Relaxed structures from a DFT study of CH2C(CH)CH2 adsorbed on Ru(0001) precovered with 12.6 O per nm²

They can include metastable forms and reference structures, such as a clean host or a free molecule. Learned potentials proposed many of the starting structures, and made any amorphous part.

A slab (C4H5O20Ru100), relaxed in rev-vdW-DF2 with the first 50 atoms held:
129
Lattice="13.5531 0 0 -6.7765 11.7373 0 0 0 22.5" pbc="T T F"
Ru 0 1.565 6
Ru 2.711 1.565 6
Ru 5.421 1.565 6
Ru 8.132 1.565 6
Ru 10.842 1.565 6
Ru -1.355 3.912 6
Ru 1.355 3.912 6
Ru 4.066 3.912 6
Ru 6.777 3.912 6
Ru 9.487 3.912 6
Ru -2.711 6.26 6
Ru 0 6.26 6
Ru 2.711 6.26 6
Ru 5.421 6.26 6
Ru 8.132 6.26 6
Ru -4.066 8.607 6
Ru -1.355 8.607 6
Ru 1.355 8.607 6
Ru 4.066 8.607 6
Ru 6.776 8.607 6
Ru -5.421 10.955 6
Ru -2.711 10.955 6
Ru 0 10.955 6
Ru 2.711 10.955 6
Ru 5.421 10.955 6
Ru 1.355 0.782 8.138
Ru 4.066 0.782 8.138
Ru 6.777 0.782 8.138
Ru 9.487 0.782 8.138
Ru 12.198 0.782 8.138
Ru 0 3.13 8.138
Ru 2.711 3.13 8.138
Ru 5.421 3.13 8.138
Ru 8.132 3.13 8.138
Ru 10.843 3.13 8.138
Ru -1.355 5.477 8.138
Ru 1.355 5.477 8.138
Ru 4.066 5.477 8.138
Ru 6.777 5.477 8.138
Ru 9.487 5.477 8.138
Ru -2.711 7.825 8.138
Ru 0 7.825 8.138
Ru 2.711 7.825 8.138
Ru 5.421 7.825 8.138
Ru 8.132 7.825 8.138
Ru -4.066 10.172 8.138
Ru -1.355 10.172 8.138
Ru 1.355 10.172 8.138
Ru 4.066 10.172 8.138
Ru 6.777 10.172 8.138
Ru 2.716 1.563 10.238
Ru 8.141 1.573 10.229
Ru 4.059 8.596 10.246
Ru -0.003 10.951 10.241
Ru 5.435 1.546 10.272
Ru -0.002 1.562 10.28
Ru 10.851 1.565 10.26
Ru -1.353 3.916 10.279
Ru 1.356 3.923 10.267
Ru 4.067 3.939 10.287
Ru 6.802 3.92 10.282
Ru 9.485 3.904 10.285
Ru 5.411 6.249 10.309
Ru -2.7 6.26 10.276
Ru 0.005 6.26 10.274
Ru 2.715 6.263 10.254
Ru 8.149 6.265 10.25
Ru -4.062 8.615 10.277
Ru -1.349 8.607 10.283
Ru 1.363 8.605 10.257
Ru 6.783 8.604 10.264
Ru -5.42 10.949 10.275
Ru -2.705 10.949 10.259
Ru 2.713 10.958 10.309
Ru 5.429 10.962 10.268
Ru 4.095 0.815 12.394
Ru 6.793 0.787 12.38
Ru 9.468 0.759 12.425
Ru 2.749 3.114 12.374
Ru 5.394 3.087 12.369
Ru 6.765 5.467 12.447
Ru 5.425 7.804 12.42
Ru 1.396 10.188 12.412
Ru 4.031 10.186 12.43
Ru 1.35 0.773 12.488
Ru 12.159 0.765 12.486
Ru 0.008 3.126 12.492
Ru 10.846 3.118 12.502
Ru 4.162 5.406 12.533
Ru -1.334 5.48 12.515
Ru 1.392 5.463 12.464
Ru 9.497 5.473 12.485
Ru -2.708 7.83 12.496
Ru 0.027 7.836 12.498
Ru 2.742 7.847 12.451
Ru 8.115 7.833 12.468
Ru -4.056 10.191 12.509
Ru -1.347 10.208 12.472
Ru 6.77 10.167 12.507
Ru 8.056 3.137 12.575
O 2.772 6.266 13.64
O 0.051 11.007 13.649
O 8.102 1.493 13.704
O 10.781 1.508 13.693
O -0.015 1.554 13.687
O 2.776 1.606 13.653
O -1.34 3.905 13.714
O 1.46 3.889 13.661
O 9.497 3.907 13.704
O -2.703 6.266 13.705
O 0.054 6.258 13.701
O 8.099 6.289 13.668
O 6.734 8.545 13.69
O -4.071 8.607 13.696
O -1.339 8.638 13.683
O 4.09 8.608 13.663
O 1.416 8.673 13.681
O 5.344 10.938 13.691
O -5.419 10.958 13.718
O -2.663 11.056 13.685
C 6.927 4.16 14.049
C 5.593 3.747 14.487
C 4.604 4.82 14.6
C 5.306 2.398 14.693
H 7.627 4.498 14.829
H 6.118 1.69 14.854
H 4.992 5.751 15.033
H 4.319 2.104 15.05
H 3.652 4.519 15.054
